Relaxed structures from a DFT study of the reaction As-Se + H2O → As-OH + H-Se of one molecule with one As-Se bond in amorphous As2Se3

They can include metastable forms, forms that only their symmetry keeps from distorting, and reference structures, such as a clean host or a free molecule. Many lattices were held, and may come from another functional. Learned potentials proposed many of the starting structures, and made any amorphous part.

A cell of the film after the gas was taken out (42 As and 63 Se atoms), relaxed in r2SCAN+rVV10:
105
Lattice="14.4986 0.0658 0.3982 0.066 14.5726 -0.5141 0.3982 -0.5143 14.3585" pbc="T T T"
Se 8.012 9.717 0.04
Se 4.447 5.535 0.192
As 11.854 3.467 0.361
As 0.95 13.818 0.355
Se 8.656 13.503 0.55
Se 7.852 3.339 0.55
Se 12.45 6.961 0.7
Se 0.337 11.561 1.154
Se 3.168 14.104 1.214
Se 11.025 10.712 1.35
Se 10.962 1.466 1.359
As 14.508 5.863 1.355
Se 2.686 3.314 1.535
Se 4.02 10.271 1.757
Se 13.71 3.604 1.889
As 4.934 4.096 2.02
As 7.019 12.833 2.195
As 8.898 9.948 2.305
As 8.992 2.27 2.458
Se 0.723 8.689 2.488
As 3.084 8.187 2.585
Se 6.52 8.306 2.989
Se 5.881 0.406 3.071
As 9.969 4.476 3.102
Se 12.073 13.736 3.132
Se 10.031 8.076 3.291
Se 14.509 6.637 3.652
As 14.125 12.516 3.696
Se 7.746 5.176 3.778
As 5.284 10.269 3.828
As 2.091 -0.036 3.855
As 2.189 3.741 3.884
Se 4.115 5.154 4.114
Se 8.158 13.119 4.317
As 10.948 12.021 4.458
As 8.099 7.433 4.612
Se 3.457 12.989 4.629
Se 12.976 10.691 4.763
Se 3.27 1.785 4.896
Se 3.563 8.965 4.89
Se 11.185 3.991 5.117
As 6.375 0.162 5.496
Se 7.407 2.321 5.593
As 1.638 11.743 5.609
Se 13.565 1.176 5.755
As 11.189 1.649 5.867
Se 7.568 10.37 6.389
Se 10.691 13.249 6.567
Se 2.582 6.671 6.989
As 2.126 4.33 7.06
As 6.024 12.022 7.134
Se 10.967 6.732 7.21
Se 0.756 13.473 7.162
Se 14.226 4.552 7.427
Se 2.98 10.814 7.384
Se 14.188 8.639 7.522
Se 7.965 4.949 7.701
Se 10.804 9.969 7.676
Se 7.592 13.825 7.816
As 13.884 2.206 7.931
As 8.063 2.542 7.917
As 12.11 11.977 8.039
Se 11.503 2.32 8.222
Se 3.837 0.009 8.293
As 7.811 8.97 8.39
As 0.897 7.159 8.646
As 12.114 8.247 8.715
As 2.474 12.84 8.726
As 9.994 5.352 8.936
Se 5.43 8.789 8.9
Se 6.036 2.549 9.194
Se 2.732 4.086 9.419
As 5.65 11.09 9.496
As 5.78 0.209 9.737
Se 7.974 10.739 10.014
Se 11.125 12.968 10.01
Se 2.17 8.669 10.063
Se 14.312 11.079 10.298
As 0.804 3.099 10.372
Se 9.186 7.063 10.515
Se 1.662 0.886 10.968
Se 4.917 5.944 11.004
As 13.329 13.191 11.026
Se 8.71 3.821 11.58
Se 12.143 5.144 11.591
As 2.775 6.876 11.621
As 4.259 13.595 11.686
Se 8.409 0.28 12.165
As 5.995 7.664 12.332
Se 12.21 8.757 12.27
As 9.923 5.745 12.41
Se 2.101 12.698 12.505
Se 1.401 3.865 12.593
As 14.129 10.237 12.564
As 13.496 6.773 12.755
Se 6.071 12.478 12.845
Se 13.131 1.531 12.937
Se 4.737 1.185 13.072
As 9.635 2.157 13.053
Se 3.82 8.448 13.13
As 0.952 1.54 13.2
Se 13.016 12.293 13.265
As 10.039 10.918 13.882
As 6.8 0.113 13.995
Se 6.841 6.254 14.112

A cell of the film with the gas or its products, at a minimum along the reaction's path (42 As, 2 H, 1 O and 63 Se atoms), relaxed in r2SCAN+rVV10:
108
Lattice="14.1079 -0.1771 -0.0477 -0.1862 14.6482 0.2747 -0.0532 0.2652 14.6009" pbc="T T T"
As 2.964 4.678 0.129
As 2.902 11.555 0.487
Se -0.058 6.007 0.645
As 9.614 6.243 0.613
Se 4.476 9.727 0.678
As 10.704 12.587 0.951
Se 8.494 0.71 1.244
Se 2.151 6.671 1.23
Se 2.566 0.483 1.379
As 12.4 0.837 1.351
As 4.716 1.632 1.409
Se 6.382 6.382 1.8
Se 10.449 8.187 1.761
Se 12.396 11.135 1.815
Se 4.11 3.908 2.066
As 0.144 12.889 2.115
Se 8.753 11.626 2.158
Se 5.504 13.228 2.173
Se 1.649 11.031 2.482
As 10.36 1.579 2.606
Se 13.585 2.451 2.712
As 6.991 8.432 2.92
As 7.744 13.753 3.171
As 12.092 7.356 3.375
As 7.688 5.153 3.511
Se 11.137 5.153 3.524
Se 4.813 9.395 3.606
As 1.087 1.215 3.921
As 4.214 13.387 4.204
Se 4.306 1.189 4.397
Se -0.108 13.667 4.397
Se 10.318 14.395 4.366
Se 3.24 6.753 4.486
As 1.993 4.703 4.907
Se 7.566 7.146 4.88
As 6.648 1.719 5.017
Se 6.237 4.112 5.143
Se 10.986 8.51 5.195
Se 13.857 10.332 5.491
As 12.264 4.367 5.55
Se 0.073 6.023 5.728
Se 5.917 12.885 5.829
Se 9.639 2.483 5.939
Se 5.303 9.322 5.919
As 2.159 10.504 5.964
Se 0.227 1.819 6.131
As 12.924 8.44 6.633
As 4.01 7.409 6.702
As 11.049 0.743 6.808
Se 3.134 4.129 6.914
Se 11.009 5.585 7.252
Se 8.506 10.864 7.296
Se 2.12 12.552 7.328
Se 6.511 1.448 7.42
As 2.238 1.913 7.414
As 4.697 14.305 7.446
As 10.878 11.303 7.493
Se 2.217 8.807 7.64
As 9.721 3.705 8.058
Se 9.167 14.076 8.187
H 0.243 11.318 8.543
As 8.342 8.876 8.62
Se 11.612 9.28 8.561
As 13.636 3.962 8.746
Se 5.931 9.253 8.725
Se 11.311 2.137 8.954
Se 0.797 6.234 9.164
H 13.692 10.058 9.382
O 0.385 10.791 9.351
Se 12.774 13.726 9.41
Se 1.167 2.426 9.482
As 3.044 11.847 9.468
As 10.599 12.647 9.542
Se 5.129 13.139 9.508
Se 6.042 4.399 10.298
Se 3.584 7.152 10.289
Se 9.156 6.095 10.502
Se 1.926 13.598 10.738
Se 6.955 1.077 10.825
As 5.732 8.104 10.827
Se 8.691 9.85 10.828
Se 12.69 4.276 10.949
As 13.863 12.46 11.198
As 8.951 2.321 11.428
As 3.945 5.011 11.38
As 0.512 5.898 11.507
As 7.905 13.678 11.683
Se 13.731 7.931 11.764
As 9.939 7.988 11.853
As 7.384 5.456 12.031
Se 5.036 10.084 11.968
As 13.273 1.296 12.19
Se 9.883 0.304 12.387
Se 1.288 2.468 12.857
As 3.353 8.957 13.304
Se 13.419 13.691 13.31
Se 8.246 3.624 13.374
As 2.637 0.621 13.508
Se 4.629 1.982 13.539
Se 4.819 5.866 13.477
Se 1.527 10.562 13.463
Se 9.963 11.604 13.558
Se 11.402 5.975 13.71
Se 8.336 7.951 13.668
Se 6.559 13.236 13.701
Se 11.963 2.36 13.963
As 12.883 7.881 14.019
As 7.692 11.284 14.453

A cell of the film with the gas or its products, at a minimum along the reaction's path (42 As, 2 H, 1 O and 63 Se atoms), relaxed in r2SCAN+rVV10:
108
Lattice="14.1079 -0.1771 -0.0477 -0.1862 14.6482 0.2747 -0.0532 0.2652 14.6009" pbc="T T T"
As 2.924 11.647 0.36
Se 4.614 9.938 0.629
Se 0.018 6.09 0.735
As 9.573 6.218 0.705
As 10.648 12.595 0.846
Se 2.249 6.841 1.043
Se 8.475 0.705 1.223
Se 2.524 0.504 1.337
As 12.341 0.822 1.37
As 4.649 1.704 1.364
Se 12.358 11.171 1.729
Se 10.388 8.188 1.807
Se 6.309 6.412 1.857
Se 3.977 3.957 2.021
As 0.111 12.932 2.034
Se 8.695 11.605 2.052
Se 5.442 13.292 2.094
Se 1.644 11.071 2.328
As 10.308 1.572 2.631
Se 13.527 2.471 2.686
As 6.971 8.451 2.962
As 7.674 13.718 3.098
As 12.034 7.381 3.431
As 7.616 5.174 3.558
Se 11.079 5.18 3.591
Se 4.804 9.455 3.659
As 1.039 1.247 3.885
As 4.137 13.436 4.124
Se 4.25 1.232 4.335
Se -0.127 13.679 4.33
Se 3.167 6.764 4.419
Se 10.235 14.41 4.424
As 1.902 4.733 4.883
Se 7.522 7.167 4.928
As 6.583 1.742 4.982
Se 6.138 4.127 5.153
Se 10.945 8.582 5.23
Se 13.874 10.317 5.225
As 12.225 4.411 5.607
Se 5.833 12.882 5.734
Se 0.03 6.069 5.758
As 2.119 10.594 5.915
Se 9.554 2.586 5.958
Se 5.206 9.352 5.954
Se 0.172 1.825 6.1
As 3.862 7.417 6.648
As 12.967 8.562 6.561
As 10.972 0.805 6.719
Se 3.053 4.152 6.889
Se 11.008 5.658 7.302
Se 6.423 1.401 7.372
As 2.199 1.913 7.363
Se 8.539 10.844 7.423
As 10.891 11.489 7.399
Se 1.876 12.502 7.42
As 4.611 14.246 7.383
Se 2.1 8.839 7.551
As 9.736 3.766 8.104
Se 9.125 14.182 8.213
Se 11.881 9.604 8.502
Se 6.331 8.472 8.589
As 8.742 8.78 8.628
As 13.707 3.991 8.777
Se 11.37 2.212 8.916
Se 0.939 6.235 9.296
H -0.144 10.365 9.357
Se 5.127 12.978 9.351
Se 12.787 13.843 9.39
Se 1.185 2.397 9.469
As 2.968 11.786 9.456
As 10.618 12.748 9.488
O 0.71 10.446 9.831
Se 6.084 4.423 10.259
Se 3.732 7.291 10.352
H 0.682 9.776 10.538
Se 9.245 6.085 10.556
Se 1.946 13.618 10.713
Se 6.793 1.012 10.758
Se 8.807 9.794 10.843
As 5.965 8.091 10.914
Se 12.728 4.269 10.968
As 13.849 12.553 11.158
As 8.82 2.246 11.275
As 4.006 5.089 11.342
As 0.526 5.885 11.61
As 7.77 13.627 11.588
Se 13.575 7.848 11.8
Se 5.271 10.23 11.773
As 7.438 5.407 12.026
As 9.968 7.958 11.979
Se 9.811 0.243 12.19
As 13.201 1.336 12.192
Se 1.199 2.534 12.866
As 3.65 9.086 13.222
Se 8.272 3.512 13.285
Se 1.702 10.539 13.311
Se 13.387 13.723 13.284
As 2.567 0.678 13.465
Se 4.562 2.029 13.49
Se 4.916 5.819 13.472
Se 9.937 11.588 13.47
Se 8.299 7.892 13.731
Se 6.531 13.287 13.674
Se 11.403 5.91 13.876
Se 11.831 2.298 13.974
As 12.824 7.864 14.098
As 7.637 11.281 14.342
As 2.909 5.028 14.622

A cell of the film with the gas or its products, at a minimum along the reaction's path (42 As, 2 H, 1 O and 63 Se atoms), relaxed in r2SCAN+rVV10:
108
Lattice="14.1079 -0.1771 -0.0477 -0.1862 14.6482 0.2747 -0.0532 0.2652 14.6009" pbc="T T T"
As 2.867 4.65 0.189
As 3.273 11.63 0.217
Se 4.52 9.575 0.446
As 10.837 12.505 0.886
Se -0.019 6.027 0.976
As 9.732 6.303 1.06
As 12.415 0.808 1.221
Se 2.232 6.723 1.25
Se 2.696 0.397 1.349
Se 8.519 0.661 1.296
As 4.785 1.645 1.428
Se 12.634 11.129 1.666
Se 10.666 8.322 1.949
As 0.342 12.951 1.891
Se 6.111 6.331 2.033
Se 3.967 3.835 2.149
Se 1.94 11.15 2.182
Se 8.953 11.585 2.241
Se 5.66 13.217 2.222
As 10.431 1.681 2.463
Se 13.637 2.476 2.456
As 7.119 8.368 2.875
As 7.88 13.685 3.228
As 7.616 5.081 3.5
As 12.247 7.564 3.68
As 1.124 1.312 3.755
Se 11.218 5.379 3.774
Se 5.19 9.547 3.862
Se 10.678 -0.02 4.09
As 4.316 13.387 4.226
Se 0.041 13.716 4.17
Se 4.326 1.171 4.399
Se 3.127 6.966 4.53
Se 8.004 7.131 4.732
Se 0.514 10.121 4.782
As 1.715 5.037 4.93
As 6.639 1.811 5.127
Se 6.202 4.188 5.248
Se 11.286 8.956 5.431
Se 0.113 1.972 5.9
Se 9.496 2.752 5.851
As 12.151 4.619 5.866
As 2.622 10.616 5.895
Se 5.972 12.932 5.913
Se -0.06 6.306 6.096
Se 5.582 9.128 6.125
As 11.001 1.027 6.609
Se 3.03 4.202 6.735
As 13.456 9.192 6.661
As 3.943 7.42 6.766
H 13.614 11.54 6.868
Se 2.043 12.644 7.146
As 2.066 2.043 7.281
Se 6.425 1.541 7.523
Se 10.772 5.827 7.462
O 13.354 10.816 7.466
As 4.695 14.349 7.461
Se 9.252 13.95 7.55
Se 2.425 9.08 7.737
Se 8.329 10.696 7.899
As 9.431 3.866 8.041
As 10.737 11.117 7.993
Se 6.409 7.771 8.695
As 13.439 4.143 8.781
Se 10.947 2.261 8.958
As 8.654 8.627 9.045
H 12.426 8.872 8.986
Se 0.628 6.361 9.237
Se 12.627 13.99 9.213
Se 0.983 2.582 9.339
As 2.835 12.045 9.369
Se 5.074 13.034 9.452
As 10.405 13.029 9.488
Se 11.508 9.677 9.831
Se 3.607 6.732 10.257
Se 1.805 13.985 10.393
Se 6.198 4.21 10.526
As 13.842 12.648 10.815
Se 7.024 0.927 10.899
Se 9.251 5.948 10.925
As 5.696 7.763 10.968
Se 12.658 4.278 11.064
Se 8.299 9.544 11.275
Se 4.701 9.933 11.327
As 4.005 4.695 11.49
As 0.53 5.826 11.586
As 8.937 2.216 11.665
As 7.982 13.528 11.726
Se 13.772 7.836 12.023
As 13.33 1.256 12.053
As 7.403 5.285 12.345
As 9.836 7.918 12.27
Se 9.917 0.17 12.494
Se 1.349 2.358 12.813
As 3.258 9.016 13.038
Se 13.382 13.578 13.043
Se 1.753 10.909 13.136
As 2.728 0.533 13.481
Se 4.716 1.891 13.55
Se 4.742 5.753 13.559
Se 10.046 11.425 13.589
Se 8.163 3.405 13.681
Se 6.621 13.008 13.722
Se 11.975 2.289 13.799
Se 11.395 5.901 14.086
Se 8.253 7.752 14.069
As 12.895 7.811 14.265
As 7.803 11.149 14.569

A cell of the film after the reaction (42 As, 2 H, 1 O and 63 Se atoms), relaxed in r2SCAN+rVV10:
108
Lattice="14.1079 -0.1771 -0.0477 -0.1862 14.6482 0.2747 -0.0532 0.2652 14.6009" pbc="T T T"
As 2.883 4.797 0.207
As 3.296 11.745 0.213
Se 4.615 9.743 0.573
As 10.838 12.55 0.899
As 9.772 6.142 1.047
Se 0.086 6.153 1.151
Se 2.327 6.903 1.259
Se 2.725 0.441 1.421
Se 8.59 0.678 1.426
As 12.436 0.789 1.438
As 4.765 1.775 1.46
Se 12.618 11.214 1.818
Se 10.58 8.168 2.01
As 0.379 13.032 1.971
Se 6.33 6.279 2.088
Se 3.879 3.922 2.198
Se 1.998 11.243 2.193
Se 8.958 11.554 2.213
Se 5.664 13.276 2.197
Se 13.669 2.538 2.54
As 10.463 1.593 2.751
As 7.157 8.328 3.08
As 7.871 13.654 3.27
As 7.706 5.044 3.711
As 1.186 1.429 3.839
As 12.194 7.464 3.754
Se 11.238 5.269 3.895
Se 5.1 9.457 3.897
As 4.275 13.406 4.167
Se 0.141 13.825 4.248
H 12.17 11.546 4.274
Se 4.342 1.193 4.39
Se 3.175 6.903 4.627
Se 0.509 9.884 4.58
Se 10.447 14.476 4.585
Se 7.827 7.075 5.023
As 1.673 5.062 5.114
As 6.631 1.696 5.184
O 12.171 11.669 5.245
Se 6.208 4.081 5.347
Se 11.085 8.661 5.524
Se 5.925 12.877 5.839
Se 0.131 1.942 6.014
As 12.241 4.604 6.011
As 2.392 10.547 5.965
Se 9.525 2.601 6.082
As 12.849 10.241 6.095
Se -0.079 6.409 6.214
Se 5.495 9.222 6.185
As 10.982 0.88 6.905
Se 3.008 4.202 6.902
As 3.949 7.429 6.859
As 2.086 2.007 7.39
Se 1.601 12.395 7.364
As 4.56 14.14 7.419
Se 6.288 1.328 7.561
Se 10.804 5.782 7.566
Se 2.234 8.933 7.731
Se 8.588 10.638 7.862
As 10.954 11.212 8.077
As 9.536 3.822 8.22
Se 9.14 14.061 8.203
Se 6.53 7.895 8.751
As 13.563 4.099 8.941
As 8.843 8.574 9.029
Se 11.144 2.302 9.127
Se 4.987 12.679 9.29
Se 0.812 6.293 9.428
Se 1.034 2.467 9.486
Se 12.047 9.555 9.458
As 2.703 11.803 9.462
Se 12.671 13.989 9.466
As 10.537 12.891 9.798
Se 3.734 6.968 10.367
Se 6.122 4.213 10.507
Se 1.885 13.836 10.535
H 11.389 9.981 10.71
Se 6.642 0.714 10.933
Se 9.284 5.857 10.905
As 13.882 12.637 11.05
As 5.898 7.861 11.055
Se 12.722 4.292 11.197
Se 8.601 9.529 11.254
As 8.585 2.083 11.449
As 3.993 4.862 11.521
Se 5.034 10.061 11.532
As 7.779 13.413 11.696
As 0.6 5.824 11.764
Se 13.864 7.855 12.147
Se 9.759 0.136 12.275
As 13.238 1.288 12.254
As 7.405 5.237 12.301
As 9.964 7.765 12.287
Se 1.222 2.467 13.013
As 3.483 9.085 13.146
Se 1.822 10.836 13.206
Se 13.401 13.617 13.243
Se 8.15 3.281 13.531
As 2.665 0.646 13.552
Se 4.639 2.015 13.581
Se 4.835 5.781 13.62
Se 10.112 11.432 13.605
Se 6.661 13.021 13.823
Se 11.795 2.157 14.01
Se 11.539 5.822 14.147
Se 8.346 7.648 14.055
As 12.91 7.818 14.349
As 7.866 11.102 14.567

A cell of the film with the gas or its products, at a minimum along the reaction's path (42 As, 2 H, 1 O and 63 Se atoms), relaxed in r2SCAN+rVV10:
108
Lattice="14.4986 0.0658 0.3982 0.066 14.5726 -0.5141 0.3982 -0.5143 14.3585" pbc="T T T"
Se 4.366 5.434 0.085
As 11.86 3.482 0.301
As 1.051 13.939 0.444
Se 12.561 7.084 0.646
Se 8.464 13.572 0.625
Se 7.796 3.25 0.74
As 0.134 5.892 0.747
As 8.709 8.533 1.294
Se 0.333 11.757 1.264
Se 3.326 14.069 1.251
Se 2.638 3.187 1.478
Se 13.924 3.647 1.547
Se 11.098 1.584 1.588
Se 10.164 10.368 1.622
Se 4.055 10.284 1.848
As 4.842 4.049 1.973
As 6.824 12.872 2.255
Se 1.159 8.598 2.527
As 9.178 2.553 2.63
As 3.485 8.017 2.552
As 9.982 4.941 2.869
Se 6.898 8.372 3.031
Se 11.459 13.12 3.004
Se 0.134 6.547 3.074
Se 6.075 0.622 3.279
As 2.241 14.369 3.356
Se 10.406 7.907 3.729
As 13.771 12.647 3.686
As 2.023 3.725 3.801
As 5.427 10.329 3.821
Se 3.987 5.109 4.044
Se 8.013 5.132 4.212
Se 8.068 12.436 4.199
Se 11.727 4.667 4.514
H 8.607 1.351 4.66
Se 13.181 10.534 4.652
As 10.901 11.504 4.737
Se 3.737 13.033 4.67
As 8.405 7.503 4.832
Se 4.091 8.641 4.871
Se 2.959 1.775 4.983
Se 13.714 1.644 5.063
As 11.405 2.364 5.075
H 8.885 -0.108 5.216
O 8.534 0.793 5.475
As 1.847 11.73 5.515
As 6.477 0.273 5.621
Se 6.048 2.61 6.18
Se 11.11 13.221 6.467
Se 7.611 10.316 6.558
As 1.986 4.542 6.749
Se 0.867 13.406 7.005
Se 2.492 6.841 7.15
As 6.098 12.019 7.239
Se 14.093 4.654 7.348
Se 3.038 10.722 7.334
As 13.812 2.238 7.414
Se 10.74 6.686 7.371
Se 11.42 2.428 7.53
Se 13.994 8.527 7.763
Se 10.72 9.992 7.938
As 7.613 2.682 8.013
Se 7.693 13.789 7.952
Se 7.517 5.094 8.09
As 12.178 11.932 8.184
Se 3.995 -0.095 8.355
As 7.802 8.966 8.6
As 2.512 12.764 8.659
Se 2.813 3.576 8.819
As 0.822 7.116 8.851
As 11.913 8.151 8.93
Se 5.392 8.77 8.995
As 9.725 5.302 9.058
As 5.591 11.075 9.596
As 5.871 0.022 9.932
Se 6.142 2.404 9.906
Se 11.224 13.269 9.949
As 0.83 2.993 9.969
Se 2.047 8.713 10.193
Se 7.877 10.731 10.234
Se 14.219 11.104 10.449
Se 9.103 6.988 10.726
Se 1.568 0.823 10.764
Se 4.619 5.849 11.015
As 13.315 13.245 11.204
Se 12.124 5.156 11.604
Se 8.747 3.716 11.73
As 4.127 13.596 11.655
As 2.693 7.043 11.858
As 6.006 7.512 12.133
Se 1.334 3.91 12.171
Se 8.382 0.186 12.34
Se 12.023 8.828 12.39
As 9.951 5.643 12.558
Se 1.986 12.748 12.56
As 13.434 6.887 12.662
As 13.958 10.297 12.72
Se 13.023 1.55 12.846
Se 5.922 12.453 12.836
Se 4.649 1.182 13.016
As 0.896 1.654 12.976
Se 4.029 8.632 13.064
As 9.59 2.069 13.252
Se 12.8 12.316 13.388
Se 6.763 6.148 14.022
As 9.629 10.936 13.994
As 6.66 0.051 14.067
Se 7.74 9.449 14.144

A cell of the film with the gas or its products, at a minimum along the reaction's path (42 As, 2 H, 1 O and 63 Se atoms), relaxed in r2SCAN+rVV10:
108
Lattice="14.4986 0.0658 0.3982 0.066 14.5726 -0.5141 0.3982 -0.5143 14.3585" pbc="T T T"
Se 4.304 5.527 0.188
As 11.771 3.517 0.368
Se 8.627 13.534 0.379
As 1.044 13.719 0.353
Se 7.58 3.367 0.507
Se 12.525 7.101 0.766
As 0.058 5.819 0.877
Se 0.498 11.394 0.908
As 8.925 8.59 1.284
Se 3.227 13.906 1.326
Se 10.832 1.622 1.539
Se 2.551 3.253 1.542
Se 10.3 10.506 1.532
Se 13.71 3.643 1.801
Se 4.004 10.298 1.914
As 4.799 4.061 1.997
As 7.381 12.687 2.269
As 8.793 2.482 2.462
As 3.755 7.969 2.681
Se 1.387 8.436 2.712
As 9.678 4.799 2.812
Se 7.016 8.699 2.869
Se 11.922 13.092 2.899
Se 0.23 6.444 3.208
Se 5.887 0.013 3.329
As 14.109 12.173 3.418
Se 10.345 7.909 3.696
Se 7.574 5.38 3.819
As 5.456 10.549 3.797
As 2.016 -0.068 3.867
As 2.104 3.656 3.92
Se 4.014 5.133 4.111
Se 8.812 13.404 4.055
Se 13.164 10.099 4.198
As 11.219 11.495 4.64
Se 11.172 4.471 4.666
As 8.259 7.604 4.683
Se 3.315 1.731 4.833
Se 3.154 12.92 4.801
Se 4.46 8.709 4.947
Se 13.58 1.706 5.056
As 11.155 2.115 5.175
Se 7.629 2.367 5.481
As 6.925 0.066 5.553
As 1.249 11.859 5.828
Se 12.052 13.147 6.249
Se 7.587 10.839 6.491
H 10.012 14.151 6.675
As 1.957 4.446 6.926
Se 2.483 6.773 6.914
Se 11.031 6.754 7.205
O 9.062 -0.006 7.271
Se 14.068 4.742 7.294
As 13.76 2.335 7.375
Se 2.765 10.909 7.438
As 5.865 12.183 7.447
Se 0.519 13.597 7.42
Se 8.047 5.095 7.508
Se 14.114 8.754 7.547
Se 11.372 2.356 7.615
H 8.721 14.194 7.564
Se 10.745 10.056 7.697
As 7.932 2.72 7.867
Se 3.624 0.139 8.194
As 7.786 9.052 8.187
As 12.334 11.795 8.25
Se 5.661 2.869 8.585
As 0.854 7.251 8.633
Se 5.421 8.631 8.56
As 12.049 8.304 8.737
As 2.401 12.97 8.789
As 9.998 5.363 8.876
Se 7.04 13.688 9.009
Se 2.49 4.149 9.297
As 5.445 10.806 9.549
As 5.253 0.81 9.834
Se 2.189 8.702 10.04
Se 11.196 13.069 9.956
Se 7.779 10.529 10.087
As 0.582 3.073 10.189
Se 9.148 7.09 10.404
Se 14.3 11.047 10.512
Se 1.554 0.949 10.907
Se 4.668 5.81 11.029
As 13.315 13.173 11.184
Se 8.628 3.841 11.507
Se 12.011 5.139 11.696
As 2.689 7.002 11.723
As 4.268 13.692 11.758
Se 8.35 0.351 12.2
As 5.985 7.503 12.16
As 9.765 5.806 12.348
Se 1.109 3.942 12.39
Se 11.993 8.771 12.379
Se 2.11 12.755 12.442
As 13.374 6.826 12.76
As 13.96 10.198 12.752
Se 5.99 12.458 12.915
Se 12.964 1.473 12.991
Se 3.969 8.601 13.005
As 0.814 1.631 13.131
As 9.498 2.262 13.094
Se 4.705 1.209 13.327
Se 12.91 12.274 13.408
As 9.81 10.882 13.787
Se 7.953 9.379 13.937
As 6.79 0.067 14.103
Se 6.726 6.203 14.08

A cell of the film with the gas or its products, at a minimum along the reaction's path (42 As, 2 H, 1 O and 63 Se atoms), relaxed in r2SCAN+rVV10:
108
Lattice="14.4986 0.0658 0.3982 0.066 14.5726 -0.5141 0.3982 -0.5143 14.3585" pbc="T T T"
Se 4.423 5.452 0.162
As 11.906 3.456 0.361
As 0.963 13.811 0.405
Se 7.869 3.277 0.616
Se 8.523 13.538 0.617
Se 12.53 7.039 0.765
As 0.099 5.856 0.91
Se 0.271 11.617 1.224
Se 3.221 13.999 1.223
As 8.739 8.475 1.309
Se 2.712 3.192 1.498
Se 11.094 1.531 1.566
Se 13.873 3.617 1.735
Se 10.168 10.311 1.74
Se 3.956 10.22 1.795
As 4.921 4.041 2.024
As 6.887 12.832 2.24
As 9.132 2.467 2.558
As 3.404 7.993 2.629
Se 1.077 8.563 2.698
As 9.914 4.861 2.912
Se 6.829 8.322 2.938
H 7.39 1.168 3.01
Se 11.423 13.108 2.989
Se 5.998 0.594 3.132
As 2.241 14.34 3.376
Se 14.599 6.555 3.64
As 13.751 12.648 3.611
As 5.422 10.342 3.696
As 2.09 3.655 3.825
Se 10.277 7.784 3.777
Se 7.84 5.042 4.106
Se 4.031 5.065 4.108
Se 8.103 12.476 4.203
Se 3.788 12.996 4.632
Se 11.517 4.57 4.685
As 8.22 7.395 4.79
Se 13.187 10.631 4.76
As 10.873 11.556 4.777
Se 3.117 1.719 4.926
Se 4.134 8.705 4.89
Se 13.635 1.583 5.194
As 11.29 2.234 5.168
H 8.95 0.189 5.26
O 8.403 0.951 5.544
As 1.916 11.677 5.476
As 6.757 0.281 5.85
Se 5.977 2.553 6.404
Se 7.598 10.324 6.542
Se 11.028 13.301 6.484
As 1.918 4.404 6.864
Se 2.365 6.749 6.877
Se 0.883 13.409 6.877
As 6.034 11.976 7.192
Se 10.8 6.841 7.396
Se 3.065 10.763 7.374
As 13.677 2.138 7.546
Se 14.027 4.545 7.504
Se 11.288 2.378 7.622
Se 14.024 8.702 7.674
Se 7.605 13.875 7.811
Se 10.747 10.129 8.001
As 7.667 2.77 8.065
Se 7.651 5.182 8.057
As 12.223 12.06 8.153
Se 3.909 0.03 8.301
As 7.848 9.033 8.624
As 2.47 12.85 8.613
As 0.817 7.177 8.673
As 11.996 8.299 8.932
Se 5.446 8.799 9.04
Se 2.788 3.934 9.1
As 9.835 5.402 9.068
As 5.597 11.123 9.582
As 5.799 0.105 9.86
Se 11.362 13.449 9.928
Se 6.212 2.45 10
Se 2.143 8.658 10.047
As 0.87 3.081 10.188
Se 7.907 10.867 10.182
Se 14.211 11.096 10.41
Se 9.2 7.047 10.777
Se 1.683 0.877 10.858
Se 4.807 5.83 10.894
As 13.441 13.28 11.193
Se 12.239 5.208 11.645
As 2.742 6.865 11.596
Se 8.856 3.736 11.653
As 4.18 13.584 11.687
As 5.999 7.526 12.168
Se 8.458 0.15 12.274
Se 1.425 3.881 12.406
Se 12.091 8.839 12.498
Se 2.028 12.686 12.534
As 10.038 5.641 12.565
As 14.017 10.328 12.714
As 13.501 6.906 12.812
Se 13.11 1.549 12.89
Se 5.971 12.453 12.869
Se 4.704 1.17 13.04
As 0.968 1.583 13.08
Se 3.888 8.402 13.056
As 9.666 2.04 13.155
Se 12.869 12.355 13.368
As 6.756 0.061 14.03
Se 6.818 6.134 14.004
Se 7.848 9.422 14.107
As 9.748 10.888 14.071
